Relaxed surfaces of MgV2Mo6S16 (Pnnm)

Miller indices refer to the conventional cell with roughly a = 13.1 Å, b = 11.1 Å, c = 6.4 Å. A slab's termination, or an adsorbate's site, needn't be the most stable one. Unless it was free, the lattice is the bulk crystal's, which may come from another functional.

A (100) slab (4 Mg, 24 Mo, 64 S and 8 V atoms), relaxed in r2SCAN:
100
Lattice="11.0651 0 0 0 12.7815 0 0 0 27.7625" pbc="T T F"
Mg 5.547 3.195 7.609
S 6.48 1.568 9.042
S 3.667 3.195 9.04
S 9.249 3.195 9.019
S 6.48 4.822 9.042
S 3.683 6.419 9.02
S 9.211 9.586 9.041
S 3.683 12.753 9.02
S 0.893 1.547 9.069
S 0.893 4.844 9.069
S 9.271 6.41 9.074
S 0.894 7.973 9.078
S 6.44 8.044 9.06
S 3.726 9.586 9.06
S 6.44 11.128 9.06
S 0.894 11.2 9.078
S 9.271 12.762 9.074
Mo 2.78 1.565 10.567
Mo 8.328 1.617 10.573
V 5.541 3.195 10.569
Mo 11.053 3.195 10.582
Mo 2.78 4.825 10.567
Mo 8.328 4.774 10.573
V 0.001 6.401 10.577
Mo 5.52 6.413 10.566
Mo 2.779 7.989 10.584
Mo 8.291 8.006 10.596
V 5.53 9.586 10.583
Mo 11.029 9.586 10.604
Mo 2.779 11.183 10.584
Mo 8.291 11.166 10.596
V 0.001 12.771 10.577
Mo 5.52 12.759 10.566
S 9.236 0.004 12.108
S 0.926 1.574 12.098
S 6.437 1.632 12.071
S 3.746 3.195 12.067
S 9.221 3.195 12.134
S 0.926 4.816 12.098
S 6.437 4.758 12.071
S 3.705 6.396 12.128
S 9.236 6.387 12.108
S 0.915 7.973 12.113
S 6.419 8.024 12.106
S 3.736 9.586 12.105
S 6.419 11.149 12.106
S 0.915 11.2 12.113
S 3.705 12.776 12.128
S 9.194 9.586 12.154
Mg 0 0 13.881
Mg 0 6.391 13.881
S 7.36 0.006 15.634
S 10.15 1.582 15.65
S 1.871 3.195 15.609
S 10.15 4.809 15.65
S 7.36 6.385 15.634
S 1.844 9.586 15.628
S 4.646 1.633 15.657
S 7.33 3.195 15.657
S 4.646 4.758 15.657
S 1.829 6.395 15.655
S 4.628 8.023 15.692
S 10.139 7.965 15.665
S 7.319 9.586 15.695
S 4.628 11.149 15.692
S 10.139 11.207 15.665
S 1.829 12.778 15.655
Mo 5.545 0.022 17.196
V 11.064 0.01 17.185
Mo 2.774 1.615 17.167
Mo 8.286 1.598 17.179
Mo 0.036 3.195 17.159
V 5.535 3.195 17.179
Mo 2.774 4.775 17.167
Mo 8.286 4.793 17.179
Mo 5.545 6.369 17.196
V 11.064 6.38 17.185
Mo 2.737 8.008 17.189
Mo 8.285 7.956 17.196
Mo 0.012 9.586 17.181
V 5.524 9.586 17.194
Mo 2.737 11.165 17.189
Mo 8.285 11.216 17.196
S 1.794 0.019 18.689
S 7.382 0.028 18.743
S 10.171 1.582 18.685
S 4.625 1.654 18.703
S 1.854 3.195 18.721
S 7.339 3.195 18.703
S 4.625 4.737 18.703
S 10.171 4.809 18.685
S 1.794 6.372 18.689
S 7.382 6.362 18.743
S 10.172 7.938 18.694
S 4.585 7.959 18.721
S 1.816 9.586 18.744
S 7.399 9.586 18.723
S 4.585 11.213 18.721
S 10.172 11.235 18.694
Mg 5.518 9.586 20.154

A (111) slab (6 Mg, 36 Mo, 96 S and 12 V atoms), relaxed in r2SCAN with the first 59 atoms held:
150
Lattice="12.778 0 0 3.1963 14.297 0 0 0 29.9019" pbc="T T F"
S 4.753 10.218 12.398
S 8.001 10.206 12.384
S 11.171 10.203 12.393
S 14.419 10.216 12.407
Mg 9.585 8.22 12.543
S 1.64 6.221 12.688
S 4.751 6.224 12.679
S 8 6.236 12.693
S 11.17 6.234 12.702
S 4.782 13.015 13.573
S 8.03 12.996 13.574
S 11.142 13.001 13.566
S 14.39 13.02 13.565
Mo 1.618 4.094 13.824
Mo 4.772 4.102 13.828
Mo 8.007 4.116 13.834
Mo 11.161 4.109 13.83
Mo 6.391 11.246 13.839
V 3.197 11.254 13.817
V 9.586 11.262 13.82
Mo 12.78 11.252 13.841
S 3.206 2.309 14.07
S 6.397 2.345 14.125
S 9.572 2.324 14.062
S 12.771 2.34 14.096
S 6.379 9.105 14.908
S 9.592 9.146 14.912
S 12.791 9.11 14.925
S 3.188 9.17 14.895
Mg 0 0 15.094
S 12.786 5.127 15.293
S 3.183 5.187 15.264
S 6.382 5.151 15.276
S 9.595 5.192 15.28
S 3.203 11.957 16.092
S 6.402 11.973 16.127
S 9.577 11.952 16.064
S 12.768 11.988 16.118
Mo 3.194 3.045 16.347
Mo 9.583 3.051 16.35
V 6.389 3.035 16.368
V 12.778 3.043 16.371
Mo 4.813 10.188 16.358
Mo 7.967 10.181 16.355
Mo 11.202 10.195 16.361
Mo 14.356 10.203 16.364
S 1.585 1.277 16.623
S 4.833 1.296 16.622
S 7.944 1.301 16.614
S 11.193 1.282 16.615
S 4.804 8.063 17.487
S 7.974 8.061 17.495
S 11.223 8.073 17.509
S 14.334 8.076 17.501
Mg 6.389 6.077 17.645
S 1.555 4.081 17.782
S 4.804 4.094 17.796
S 7.974 4.091 17.804
S 11.222 4.079 17.79
S 4.947 7.047 6.838
S 8.175 7.113 6.876
S 14.45 7.614 7.005
S 4.807 13.664 7.237
S 14.267 11.931 7.318
S 7.97 12.318 7.325
S 11.203 13.897 7.333
S 11.332 8.227 7.373
Mg 13.332 9.653 7.869
S 11.145 0.539 8.226
S 4.688 0.84 8.393
Mo 3.122 13.151 8.675
V 6.462 13.228 8.685
V 12.843 13.271 8.73
S 12.758 4.611 8.831
Mo 5.011 6.242 8.783
Mo 7.909 6.311 8.809
Mo 1.516 6.408 8.82
Mo 11.339 6.547 8.841
Mo 9.517 13.369 8.757
S 6.491 4.414 8.897
S 3.184 4.599 8.885
S 9.703 4.71 8.947
S 6.344 11.233 9.808
S 12.717 11.22 9.821
S 9.539 11.251 9.784
S 3.162 11.123 9.854
Mg 3.413 2.22 9.951
S 3.282 7.32 10.153
S 9.58 7.42 10.193
S 6.401 7.46 10.221
S 12.867 7.499 10.329
S 3.149 14.079 10.856
S 6.323 14.091 10.876
S 12.733 14.071 10.889
S 9.541 14.13 10.994
Mo 12.789 5.228 11.224
Mo 4.727 12.317 11.231
Mo 11.111 12.319 11.238
V 3.224 5.194 11.284
Mo 6.416 5.194 11.268
V 9.585 5.204 11.284
Mo 7.962 12.319 11.268
Mo 14.354 12.294 11.264
S 1.634 3.443 11.466
S 4.811 3.443 11.527
S 8.057 3.449 11.507
S 11.144 3.472 11.485
S 4.859 10.843 18.674
S 7.926 10.846 18.668
S 11.225 10.868 18.689
S 14.326 10.866 18.695
Mo 1.582 1.948 18.932
Mo 7.978 1.925 18.909
Mo 11.185 1.905 18.899
Mo 4.803 1.968 18.941
Mo 3.193 9.117 18.924
V 6.39 9.097 18.933
Mo 9.586 9.116 18.927
V 12.778 9.089 18.941
S 9.569 0.066 18.99
S 0.053 0.091 19.063
S 6.33 0.114 19.052
S 3.204 0.137 19.269
S 3.159 6.919 19.875
S 9.62 6.916 19.878
S 6.389 6.94 20.133
S 12.779 7.031 20.193
S 6.436 2.98 20.445
S 12.725 2.972 20.42
Mg 12.769 12.086 20.438
S 9.593 2.863 20.479
S 3.182 3.063 20.455
V 9.584 0.701 21.107
Mo 6.37 0.819 21.228
Mo 12.78 0.811 21.227
S 3.239 9.948 21.168
S 9.539 9.947 21.17
V 3.199 1.044 21.31
S 6.39 9.651 21.273
Mo 4.585 8.033 21.372
Mo 8.194 8.032 21.373
Mo 1.83 8.086 21.409
Mo 10.949 8.084 21.411
S 12.777 9.716 21.357
S 11.18 13.563 21.885
S 14.364 13.56 21.896
S 4.809 0.94 22.87
S 1.569 0.978 22.856
S 3.212 7.311 23.125
S 9.566 7.312 23.127

A (110) slab (8 Mg, 48 Mo, 128 S and 16 V atoms), relaxed in r2SCAN with the first 100 atoms held:
200
Lattice="12.7815 0 0 0 17.2109 0 0 0 31.5304" pbc="T T F"
S 1.578 1.948 11.557
S 4.813 1.948 11.557
S 7.968 1.948 11.557
S 11.204 1.948 11.557
S 0 6.084 11.683
S 3.195 6.073 11.728
S 6.391 6.084 11.683
S 9.586 6.073 11.728
Mg 0 0 11.992
Mg 6.391 0 11.992
Mo 1.577 4.313 11.998
Mo 4.813 4.313 11.998
Mo 7.968 4.313 11.998
Mo 11.204 4.313 11.998
Mg 3.195 8.605 11.992
Mg 9.586 8.605 11.992
Mo 1.577 12.898 11.985
Mo 4.813 12.898 11.985
Mo 7.968 12.898 11.985
Mo 11.204 12.898 11.985
S 0 11.126 12.3
S 3.195 11.137 12.255
S 6.391 11.126 12.3
S 9.586 11.137 12.255
S 1.578 15.263 12.426
S 4.813 15.263 12.426
S 7.968 15.263 12.426
S 11.204 15.263 12.426
S 0 3.715 13.706
S 6.391 3.715 13.706
S 3.195 3.772 13.704
S 9.586 3.772 13.704
S 1.618 7.84 13.834
S 4.773 7.84 13.834
S 8.008 7.84 13.834
S 11.164 7.84 13.834
Mo 0 6.076 14.085
V 3.195 6.078 14.113
Mo 6.391 6.076 14.085
V 9.586 6.078 14.113
V 0 14.683 14.113
Mo 3.195 14.711 14.12
V 6.391 14.683 14.113
Mo 9.586 14.711 14.12
S 1.564 12.956 14.396
S 4.827 12.956 14.396
S 7.955 12.956 14.396
S 11.218 12.956 14.396
S 0 17.032 14.531
S 6.391 17.032 14.531
S 3.195 17.078 14.528
S 9.586 17.078 14.528
S 1.631 5.5 15.765
S 4.759 5.5 15.765
S 8.022 5.5 15.765
S 11.15 5.5 15.765
S 3.195 9.65 15.948
S 9.586 9.65 15.948
S 0 9.639 16.003
S 6.391 9.639 16.003
Mo 1.618 7.865 16.24
Mo 4.773 7.865 16.24
Mo 8.009 7.865 16.24
Mo 11.164 7.865 16.24
Mo 1.618 16.46 16.218
Mo 4.773 16.46 16.218
Mo 8.009 16.46 16.218
Mo 11.164 16.46 16.218
S 0 14.686 16.455
S 3.195 14.674 16.511
S 6.391 14.686 16.455
S 9.586 14.674 16.511
S 1.631 1.614 16.693
S 4.759 1.614 16.693
S 8.022 1.614 16.693
S 11.15 1.614 16.693
S 3.195 7.247 17.93
S 9.586 7.247 17.93
S 0 7.293 17.927
S 6.391 7.293 17.927
S 1.564 11.369 18.062
S 4.827 11.369 18.062
S 7.955 11.369 18.062
S 11.218 11.369 18.062
V 3.195 1.036 18.345
V 9.586 1.036 18.345
V 0 9.642 18.345
Mo 3.195 9.614 18.338
V 6.391 9.642 18.345
Mo 9.586 9.614 18.338
Mo 0 1.038 18.373
Mo 6.391 1.038 18.373
S 1.618 16.485 18.624
S 4.773 16.485 18.624
S 8.008 16.485 18.624
S 11.164 16.485 18.624
S 3.195 3.342 18.754
S 9.586 3.342 18.754
S 0 3.399 18.752
S 6.391 3.399 18.752
S 3.196 9.411 6.14
S 9.587 9.411 6.14
S 3.195 16.7 6.445
S 9.586 16.7 6.445
S 0.001 8.01 7.355
S 6.391 8.01 7.355
S 0 2.3 7.456
S 6.391 2.3 7.456
S 3.195 2.598 7.497
S 9.586 2.598 7.497
Mo 1.682 9.504 7.839
Mo 4.71 9.505 7.839
Mo 8.073 9.504 7.839
Mo 11.101 9.505 7.839
Mo 1.817 0.727 7.871
Mo 4.574 0.727 7.871
Mo 8.208 0.727 7.871
Mo 10.965 0.727 7.871
S 1.59 11.759 8.174
S 4.801 11.76 8.174
S 7.981 11.759 8.174
S 11.192 11.76 8.174
S 0 0.078 9.368
S 6.391 0.078 9.368
S 1.543 4.23 9.587
S 4.848 4.23 9.587
S 7.934 4.23 9.587
S 11.239 4.23 9.587
S 3.195 0.103 9.657
S 9.586 0.103 9.657
V 0 2.496 9.863
Mo 3.195 2.493 9.88
V 6.391 2.496 9.863
Mo 9.586 2.493 9.88
Mo 0 11.125 9.902
Mo 6.391 11.125 9.902
V 3.195 11.154 9.86
V 9.586 11.154 9.86
S 1.648 9.322 10.138
S 4.743 9.322 10.138
S 8.039 9.322 10.138
S 11.134 9.322 10.138
S 0 13.492 10.281
S 3.195 13.453 10.278
S 6.391 13.492 10.281
S 9.586 13.453 10.278
S 1.564 9.079 20.039
S 4.809 9.06 20.033
S 7.955 9.079 20.039
S 11.2 9.06 20.033
S 3.133 13.217 20.244
S 6.337 13.227 20.179
S 9.524 13.217 20.244
S 12.728 13.227 20.179
Mo 1.572 2.824 20.445
Mo 4.816 2.819 20.447
Mo 7.963 2.824 20.445
Mo 11.207 2.819 20.447
Mo 1.53 11.449 20.487
Mo 4.764 11.417 20.462
Mo 7.921 11.449 20.487
Mo 11.155 11.417 20.462
Mg 3.357 15.739 20.458
Mg 9.748 15.739 20.458
S 1.628 5.256 20.707
S 4.762 5.252 20.705
S 8.019 5.256 20.707
S 11.152 5.252 20.705
S 0.002 1.051 20.795
S 3.187 1.06 20.754
S 6.392 1.051 20.795
S 9.578 1.06 20.754
Mg 0.002 7.229 20.762
Mg 6.393 7.229 20.762
S 6.35 10.848 22.194
S 12.741 10.848 22.194
S 3.142 10.864 22.19
S 9.533 10.864 22.19
V 6.389 4.764 22.303
V 12.779 4.764 22.303
S 4.719 14.988 22.32
S 11.11 14.988 22.32
Mo 3.196 4.704 22.471
Mo 9.587 4.704 22.471
Mo 6.315 13.173 22.546
Mo 12.706 13.173 22.546
V 3.264 13.115 22.598
V 9.655 13.115 22.598
S 1.543 3.059 22.907
S 4.847 3.058 22.909
S 7.933 3.059 22.907
S 11.238 3.058 22.909
S 6.387 6.675 23.227
S 12.778 6.675 23.227
S 1.619 14.174 23.692
S 8.009 14.174 23.692
S 3.192 6.006 24.119
S 9.583 6.006 24.119
S 4.764 12.639 24.208
S 11.154 12.639 24.208

A (110) slab (8 Mg, 48 Mo, 128 S and 16 V atoms), relaxed in r2SCAN with the first 100 atoms held:
200
Lattice="12.7815 0 0 0 17.2109 0 0 0 31.5304" pbc="T T F"
S 1.578 1.948 11.557
S 4.813 1.948 11.557
S 7.968 1.948 11.557
S 11.204 1.948 11.557
S 0 6.084 11.683
S 3.195 6.073 11.728
S 6.391 6.084 11.683
S 9.586 6.073 11.728
Mg 0 0 11.992
Mg 6.391 0 11.992
Mo 1.577 4.313 11.998
Mo 4.813 4.313 11.998
Mo 7.968 4.313 11.998
Mo 11.204 4.313 11.998
Mg 3.195 8.605 11.992
Mg 9.586 8.605 11.992
Mo 1.577 12.898 11.985
Mo 4.813 12.898 11.985
Mo 7.968 12.898 11.985
Mo 11.204 12.898 11.985
S 0 11.126 12.3
S 3.195 11.137 12.255
S 6.391 11.126 12.3
S 9.586 11.137 12.255
S 1.578 15.263 12.426
S 4.813 15.263 12.426
S 7.968 15.263 12.426
S 11.204 15.263 12.426
S 0 3.715 13.706
S 6.391 3.715 13.706
S 3.195 3.772 13.704
S 9.586 3.772 13.704
S 1.618 7.84 13.834
S 4.773 7.84 13.834
S 8.008 7.84 13.834
S 11.164 7.84 13.834
Mo 0 6.076 14.085
V 3.195 6.078 14.113
Mo 6.391 6.076 14.085
V 9.586 6.078 14.113
V 0 14.683 14.113
Mo 3.195 14.711 14.12
V 6.391 14.683 14.113
Mo 9.586 14.711 14.12
S 1.564 12.956 14.396
S 4.827 12.956 14.396
S 7.955 12.956 14.396
S 11.218 12.956 14.396
S 0 17.032 14.531
S 6.391 17.032 14.531
S 3.195 17.078 14.528
S 9.586 17.078 14.528
S 1.631 5.5 15.765
S 4.759 5.5 15.765
S 8.022 5.5 15.765
S 11.15 5.5 15.765
S 3.195 9.65 15.948
S 9.586 9.65 15.948
S 0 9.639 16.003
S 6.391 9.639 16.003
Mo 1.618 7.865 16.24
Mo 4.773 7.865 16.24
Mo 8.009 7.865 16.24
Mo 11.164 7.865 16.24
Mo 1.618 16.46 16.218
Mo 4.773 16.46 16.218
Mo 8.009 16.46 16.218
Mo 11.164 16.46 16.218
S 0 14.686 16.455
S 3.195 14.674 16.511
S 6.391 14.686 16.455
S 9.586 14.674 16.511
S 1.631 1.614 16.693
S 4.759 1.614 16.693
S 8.022 1.614 16.693
S 11.15 1.614 16.693
S 3.195 7.247 17.93
S 9.586 7.247 17.93
S 0 7.293 17.927
S 6.391 7.293 17.927
S 1.564 11.369 18.062
S 4.827 11.369 18.062
S 7.955 11.369 18.062
S 11.218 11.369 18.062
V 3.195 1.036 18.345
V 9.586 1.036 18.345
V 0 9.642 18.345
Mo 3.195 9.614 18.338
V 6.391 9.642 18.345
Mo 9.586 9.614 18.338
Mo 0 1.038 18.373
Mo 6.391 1.038 18.373
S 1.618 16.485 18.624
S 4.773 16.485 18.624
S 8.008 16.485 18.624
S 11.164 16.485 18.624
S 3.195 3.342 18.754
S 9.586 3.342 18.754
S 0 3.399 18.752
S 6.391 3.399 18.752
S 3.196 9.388 6.136
S 9.586 9.388 6.136
S 3.195 16.704 6.446
S 9.586 16.704 6.446
S 0 8.018 7.341
S 6.391 8.018 7.341
S 0 2.303 7.456
S 6.391 2.303 7.456
S 3.195 2.601 7.495
S 9.586 2.601 7.495
Mo 1.685 9.506 7.839
Mo 4.706 9.506 7.839
Mo 8.076 9.506 7.839
Mo 11.097 9.506 7.839
Mo 1.817 0.729 7.871
Mo 4.574 0.729 7.871
Mo 8.208 0.729 7.871
Mo 10.965 0.729 7.871
S 1.591 11.762 8.173
S 4.799 11.762 8.173
S 7.982 11.762 8.173
S 11.19 11.762 8.173
S 0 0.077 9.367
S 6.391 0.077 9.367
S 1.543 4.229 9.587
S 4.848 4.229 9.587
S 7.934 4.229 9.587
S 11.239 4.229 9.587
S 3.195 0.101 9.657
S 9.586 0.101 9.657
V 0 2.497 9.864
Mo 3.195 2.49 9.878
V 6.391 2.497 9.864
Mo 9.586 2.49 9.878
Mo 0 11.125 9.901
Mo 6.391 11.125 9.901
V 3.195 11.155 9.86
V 9.586 11.155 9.86
S 1.647 9.321 10.138
S 4.744 9.321 10.138
S 8.037 9.321 10.138
S 11.135 9.321 10.138
S 0 13.492 10.281
S 3.195 13.454 10.278
S 6.391 13.492 10.281
S 9.586 13.454 10.278
S 1.564 9.082 20.038
S 4.813 9.059 20.034
S 7.954 9.082 20.038
S 11.204 9.059 20.034
S 3.139 13.218 20.241
S 6.34 13.228 20.177
S 9.53 13.218 20.241
S 12.731 13.228 20.177
Mo 1.572 2.831 20.444
Mo 4.814 2.821 20.447
Mo 7.963 2.831 20.444
Mo 11.205 2.821 20.447
Mo 4.767 11.418 20.463
Mo 11.157 11.418 20.463
Mo 1.533 11.451 20.485
Mo 7.924 11.451 20.485
Mg 3.349 15.744 20.458
Mg 9.74 15.744 20.458
S 1.611 5.258 20.743
S 4.758 5.268 20.659
S 8.002 5.258 20.743
S 11.149 5.268 20.659
S 0.007 1.058 20.797
S 3.183 1.064 20.754
S 6.398 1.058 20.797
S 9.574 1.064 20.754
Mg 0.019 7.243 20.817
Mg 6.41 7.243 20.817
S 6.354 10.849 22.193
S 12.745 10.849 22.193
S 3.144 10.869 22.189
S 9.535 10.869 22.189
V 6.288 4.758 22.31
V 12.679 4.758 22.31
S 4.728 14.995 22.309
S 11.118 14.995 22.309
Mo 3.273 4.732 22.447
Mo 9.664 4.732 22.447
Mo 6.306 13.178 22.543
Mo 12.696 13.178 22.543
V 3.278 13.123 22.596
V 9.669 13.123 22.596
S 4.837 3.031 22.917
S 11.228 3.031 22.917
S 1.549 3.124 22.896
S 7.939 3.124 22.896
S 6.349 6.659 23.263
S 12.74 6.659 23.263
S 1.623 14.224 23.628
S 8.014 14.224 23.628
S 3.206 6.1 24.041
S 9.597 6.1 24.041
S 4.763 12.644 24.212
S 11.154 12.644 24.212

A (100) slab (2 Mg, 12 Mo, 32 S and 4 V atoms), relaxed in r2SCAN with the first 25 atoms held:
50
Lattice="6.3908 0 0 0 11.0651 0 0 0 26.0301" pbc="T T F"
V 0 0 10.581
Mo 1.577 2.778 10.582
Mo 4.813 2.778 10.582
Mo 0 5.51 10.574
V 3.195 5.533 10.59
Mo 1.618 8.311 10.589
Mo 4.773 8.311 10.589
Mo 3.195 11.042 10.598
S 1.578 0.92 12.11
S 4.813 0.92 12.11
S 0 3.702 12.138
S 3.195 3.737 12.094
S 1.631 6.427 12.095
S 4.759 6.427 12.095
S 0 9.235 12.112
S 3.195 9.208 12.149
Mg 0 0 13.881
S 3.195 1.857 15.614
S 0 7.363 15.624
S 0 1.83 15.651
S 1.631 4.639 15.668
S 4.759 4.639 15.668
S 3.195 7.329 15.669
S 1.578 10.146 15.652
S 4.813 10.146 15.652
Mg 3.195 5.528 7.432
S 0 3.678 9.018
S 3.195 9.235 9.032
S 1.564 0.892 9.078
S 4.827 0.892 9.078
S 3.195 3.684 9.057
S 1.606 6.461 9.058
S 4.785 6.461 9.058
S 0 9.273 9.078
V 0 0.002 17.178
Mo 3.195 0.029 17.159
Mo 1.614 2.768 17.165
Mo 4.777 2.768 17.165
Mo 0 5.529 17.177
V 3.195 5.53 17.179
Mo 1.591 8.283 17.171
Mo 4.8 8.283 17.171
S 0 1.81 18.673
S 3.195 1.847 18.722
S 1.63 4.621 18.692
S 4.76 4.621 18.692
S 3.195 7.339 18.691
S 0 7.373 18.725
S 1.568 10.168 18.673
S 4.823 10.168 18.673

A (120) slab (6 Mg, 36 Mo, 96 S and 12 V atoms), relaxed in r2SCAN with the first 63 atoms held:
150
Lattice="6.3908 0 0 0 28.5928 0 0 0 29.9141" pbc="T T F"
S 1.564 4.776 11.519
S 4.827 4.776 11.519
S 1.618 19.097 11.537
S 4.773 19.097 11.537
S 1.631 12.303 12.421
S 4.759 12.303 12.421
S 1.578 26.604 12.391
S 4.813 26.604 12.391
Mg 0 0 12.554
S 1.578 1.989 12.717
S 4.813 1.989 12.717
S 1.631 16.29 12.687
S 4.759 16.29 12.687
S 1.618 9.496 13.572
S 4.773 9.496 13.572
S 1.564 23.817 13.589
S 4.827 23.817 13.589
Mo 1.577 4.117 13.839
Mo 4.813 4.117 13.839
V 3.195 11.262 13.827
Mo 1.618 18.407 13.842
Mo 4.773 18.407 13.842
V 0 25.55 13.831
Mo 3.195 25.574 13.846
Mo 0 11.255 13.855
S 0 5.903 14.063
S 3.195 5.879 14.102
S 0 20.172 14.141
S 3.195 20.199 14.091
S 3.195 13.343 14.902
S 0 13.398 14.917
S 0 27.669 14.926
S 3.195 27.714 14.937
Mg 3.195 8.219 15.105
S 0 3.04 15.293
S 3.195 3.094 15.308
S 3.195 17.316 15.273
S 0 17.361 15.283
S 0 10.535 16.147
S 3.195 10.559 16.107
S 3.195 24.831 16.118
S 0 24.858 16.069
Mo 0 5.182 16.354
V 3.195 5.176 16.382
Mo 1.577 12.32 16.37
Mo 4.813 12.32 16.37
V 0 19.481 16.379
Mo 3.195 19.456 16.364
Mo 1.618 26.623 16.368
Mo 4.773 26.623 16.368
S 1.618 6.942 16.638
S 4.773 6.942 16.638
S 1.564 21.214 16.62
S 4.827 21.214 16.62
S 1.631 0.148 17.523
S 4.759 0.148 17.523
S 1.578 14.449 17.493
S 4.813 14.449 17.493
Mg 0 16.437 17.655
S 1.631 4.134 17.788
S 4.759 4.134 17.788
S 1.578 18.426 17.818
S 4.813 18.426 17.818
S 1.655 1.094 6.877
S 4.736 1.093 6.878
S 4.62 15.043 7.004
S 1.566 9.016 7.221
S 4.858 10.702 7.325
S 4.827 24.185 7.373
S 1.422 14.236 7.466
Mg 5.736 12.967 7.916
S 1.68 21.887 8.102
S 4.828 7.77 8.167
S 4.815 21.453 8.605
Mo 3.268 9.417 8.668
V 6.307 9.363 8.695
Mo 1.752 1.931 8.811
Mo 4.639 1.931 8.811
S 3.195 3.792 8.93
Mo 1.452 15.968 8.891
Mo 4.818 16.09 8.9
S 3.109 17.789 8.92
S 6.373 17.877 8.859
V 3.319 23.257 8.858
Mo 6.358 23.302 8.866
S 0 3.62 8.957
S 3.192 25.394 9.74
S 0.022 25.477 9.789
S 0.035 11.369 9.856
S 3.224 11.429 9.875
Mg 3.132 20.298 9.881
S 0 0.859 10.133
S 3.196 0.752 10.243
S 3.149 15.12 10.328
S 6.324 15.036 10.39
S 0.037 8.481 10.825
S 3.222 8.46 10.837
S 0 22.642 11.117
S 3.205 22.647 11.102
Mo 1.649 10.233 11.233
V 0 3.045 11.294
Mo 3.195 3.021 11.296
Mo 4.807 10.237 11.266
V 3.192 17.315 11.311
Mo 6.381 17.317 11.254
Mo 1.586 24.443 11.269
Mo 4.812 24.461 11.281
S 1.543 11.685 18.698
S 4.847 11.686 18.698
S 1.653 25.944 18.693
S 4.735 25.943 18.693
Mo 4.787 6.246 18.945
Mo 1.603 6.267 18.937
V 0 13.421 18.947
Mo 3.195 13.432 18.936
Mo 1.589 20.596 18.926
Mo 4.804 20.595 18.923
V 3.195 27.731 18.943
S 0.004 22.44 18.962
S 3.196 22.458 18.972
Mo 6.39 27.682 18.95
S 3.218 8.087 19.209
S 6.361 8.086 19.226
S 6.39 1.289 19.883
S 3.195 15.646 19.862
S 0 15.582 20.144
S 3.195 1.212 20.18
S 0.03 5.139 20.417
S 3.172 5.138 20.404
S 6.389 19.637 20.498
S 3.201 19.695 20.538
Mg 3.182 24.743 20.475
Mo 0 21.88 21.124
V 3.221 21.872 21.101
S 3.195 12.61 21.177
S 0.001 26.847 21.196
V -0.001 7.198 21.257
Mo 3.196 7.234 21.332
S 6.39 12.882 21.302
Mo 1.374 0.147 21.409
Mo 5.015 0.145 21.409
Mo 1.816 14.508 21.376
Mo 4.574 14.509 21.376
S 3.193 27.12 21.357
S 1.66 23.283 21.998
S 4.756 23.329 21.95
S 1.538 8.482 22.288
S 4.851 7.015 22.892
S 6.389 0.913 23.132
S 3.195 15.261 23.107
